Relaxed structures: monolayer BiOCl on Cu(110)

The learned potential PET-MAD placed the sheet on the contact. DFT then relaxed the sheet and the contact's outer planes.

The sheet on a slab of the contact (Bi12Cl12Cu70O12), relaxed in r2SCAN+rVV10:
106
Lattice="3.8515 7.7029 0 -7.7029 7.7029 0 0 0 29.1757" pbc="T T F"
Cu 0 0 7.018
Cu -1.155 2.311 7.018
Cu 1.926 3.852 7.018
Cu -2.311 4.622 7.018
Cu 0.77 6.162 7.018
Cu -3.466 6.933 7.018
Cu -0.385 8.473 7.018
Cu -4.622 9.243 7.018
Cu -1.541 10.784 7.018
Cu -2.696 13.095 7.018
Cu 0.963 1.926 8.183
Cu -0.193 4.237 8.183
Cu -4.429 5.007 8.183
Cu 2.889 5.777 8.183
Cu -1.348 6.547 8.183
Cu -5.585 7.318 8.183
Cu 1.733 8.088 8.183
Cu -2.504 8.858 8.183
Cu 0.578 10.399 8.183
Cu -3.659 11.169 8.183
Cu 0 0 9.494
Cu -1.155 2.311 9.494
Cu 1.926 3.852 9.494
Cu -2.311 4.622 9.494
Cu 0.77 6.162 9.494
Cu -3.466 6.933 9.494
Cu -0.385 8.473 9.494
Cu -4.622 9.243 9.494
Cu -1.541 10.784 9.494
Cu -2.696 13.095 9.494
Cu 0.963 1.926 10.749
Cu -0.193 4.237 10.749
Cu -4.429 5.007 10.749
Cu 2.889 5.777 10.749
Cu -1.348 6.547 10.749
Cu -5.585 7.318 10.749
Cu 1.733 8.088 10.749
Cu -2.504 8.858 10.749
Cu 0.578 10.399 10.749
Cu -3.659 11.169 10.749
Cu 0 0 12.027
Cu -1.155 2.311 12.027
Cu 1.926 3.851 12.027
Cu -2.311 4.622 12.027
Cu 0.77 6.162 12.027
Cu -3.466 6.933 12.027
Cu -0.385 8.473 12.027
Cu -4.622 9.243 12.027
Cu -1.541 10.784 12.027
Cu -2.696 13.095 12.027
Cu 0.962 1.925 13.329
Cu -0.175 4.234 13.294
Cu -4.424 5.007 13.3
Cu 2.889 5.777 13.297
Cu -1.354 6.547 13.3
Cu -5.603 7.321 13.294
Cu 1.726 8.104 13.304
Cu -2.495 8.87 13.32
Cu 0.569 10.387 13.32
Cu -3.651 11.154 13.304
Cu -1.162 2.333 14.499
Cu -2.309 4.641 14.496
Cu 0.779 6.149 14.462
Cu -3.469 6.914 14.497
Cu 3.839 7.702 14.537
Cu -0.38 8.458 14.538
Cu -4.616 9.223 14.497
Cu -1.546 10.799 14.538
Cu -5.765 11.555 14.536
Cu -2.704 13.108 14.462
Cl -1.019 3.791 16.804
Cl -4.757 7.736 16.805
Cl 2.946 7.686 16.832
Cl -0.934 7.752 16.829
Cl -4.872 11.548 16.832
Cl -0.991 11.483 16.83
Bi -2.889 5.765 18.239
Bi 0.964 5.762 18.241
Bi -2.889 13.471 18.241
Bi -6.74 9.617 18.255
Bi -2.886 9.615 18.251
Bi 0.961 9.618 18.251
O -0.96 1.911 19.503
O -2.893 3.839 19.492
O 0.956 3.841 19.494
O -4.81 5.765 19.482
O -0.967 5.765 19.482
O -6.733 7.689 19.494
O -2.884 7.692 19.492
O 0.968 7.686 19.496
O -4.817 9.619 19.503
O -0.963 9.616 19.507
O -2.893 11.547 19.496
O -4.815 13.468 19.484
Bi -0.964 3.84 20.769
Bi -4.813 7.69 20.769
Bi -0.962 7.689 20.769
Bi 2.887 7.689 20.77
Bi -4.813 11.544 20.77
Bi -0.964 11.543 20.769
Cl -2.888 5.765 22.148
Cl 0.962 5.764 22.148
Cl -6.739 9.618 22.148
Cl -2.889 9.619 22.149
Cl 0.966 9.616 22.149
Cl -2.888 13.47 22.148

The sheet on a slab of the contact (Bi12Cl12Cu80O12), relaxed in r2SCAN+rVV10:
116
Lattice="3.8515 7.7029 0 -7.7029 7.7029 0 0 0 30.4649" pbc="T T F"
Cu 0.963 1.926 7.042
Cu -0.193 4.237 7.042
Cu -4.429 5.007 7.042
Cu 2.889 5.777 7.042
Cu -1.348 6.547 7.042
Cu -5.585 7.318 7.042
Cu 1.733 8.088 7.042
Cu -2.504 8.858 7.042
Cu 0.578 10.399 7.042
Cu -3.659 11.169 7.042
Cu 0 0 8.208
Cu -1.155 2.311 8.208
Cu 1.926 3.852 8.208
Cu -2.311 4.622 8.208
Cu 0.77 6.162 8.208
Cu -3.466 6.933 8.208
Cu -0.385 8.473 8.208
Cu -4.622 9.243 8.208
Cu -1.541 10.784 8.208
Cu -2.696 13.095 8.208
Cu 0.963 1.926 9.514
Cu -0.193 4.237 9.514
Cu -4.429 5.007 9.514
Cu 2.889 5.777 9.514
Cu -1.348 6.547 9.514
Cu -5.585 7.318 9.514
Cu 1.733 8.088 9.514
Cu -2.504 8.858 9.514
Cu 0.578 10.399 9.514
Cu -3.659 11.169 9.514
Cu 0 0 10.776
Cu -1.155 2.311 10.776
Cu 1.926 3.852 10.776
Cu -2.311 4.622 10.776
Cu 0.77 6.162 10.776
Cu -3.466 6.933 10.776
Cu -0.385 8.473 10.776
Cu -4.622 9.243 10.776
Cu -1.541 10.784 10.776
Cu -2.696 13.095 10.776
Cu 0.963 1.926 12.045
Cu -0.193 4.237 12.045
Cu -4.429 5.007 12.045
Cu 2.889 5.777 12.045
Cu -1.348 6.547 12.045
Cu -5.585 7.318 12.045
Cu 1.733 8.088 12.045
Cu -2.504 8.858 12.045
Cu 0.578 10.399 12.045
Cu -3.659 11.169 12.045
Cu 0 0 13.315
Cu -1.155 2.311 13.315
Cu 1.926 3.851 13.315
Cu -2.311 4.622 13.315
Cu 0.77 6.162 13.315
Cu -3.466 6.933 13.315
Cu -0.385 8.473 13.315
Cu -4.622 9.243 13.315
Cu -1.541 10.784 13.315
Cu -2.696 13.095 13.315
Cu 0.955 1.918 14.613
Cu -0.187 4.235 14.597
Cu -4.429 5.007 14.593
Cu 2.884 5.779 14.596
Cu -1.364 6.55 14.588
Cu -5.591 7.331 14.597
Cu 1.74 8.096 14.612
Cu -2.503 8.858 14.621
Cu 0.583 10.385 14.598
Cu -3.643 11.167 14.587
Cu -1.164 2.326 15.819
Cu 1.931 3.875 15.791
Cu -2.319 4.637 15.753
Cu 0.768 6.137 15.787
Cu -3.479 6.928 15.821
Cu -0.378 8.449 15.786
Cu -4.628 9.265 15.782
Cu -1.53 10.787 15.821
Cu -2.689 13.082 15.752
Cu -3.845 15.391 15.82
Cl -0.622 3.038 18.093
Cl -4.394 6.948 18.098
Cl -0.541 7.014 18.059
Cl 3.28 7.015 18.094
Cl -4.509 10.754 18.057
Cl -0.648 10.809 18.1
Bi -2.523 5.031 19.502
Bi 1.329 5.028 19.499
Bi -6.376 8.881 19.514
Bi -2.522 8.88 19.519
Bi 1.331 8.879 19.514
Bi -2.522 12.729 19.503
O -4.448 5.028 20.744
O -0.593 5.03 20.74
O -4.453 12.731 20.74
O -0.596 1.177 20.77
O -2.526 3.108 20.757
O 1.325 3.101 20.752
O -6.37 6.949 20.757
O -2.515 6.955 20.755
O 1.333 6.956 20.752
O -4.446 8.878 20.765
O -0.599 8.882 20.765
O -2.53 10.806 20.755
Bi -0.598 3.104 22.029
Bi -4.45 6.952 22.03
Bi -0.595 6.954 22.029
Bi 3.255 6.953 22.029
Bi -4.45 10.806 22.029
Bi -0.595 10.807 22.03
Cl -2.522 5.031 23.409
Cl 1.329 5.029 23.409
Cl -6.372 8.878 23.411
Cl -2.522 8.881 23.41
Cl 1.329 8.882 23.411
Cl -2.523 12.73 23.409
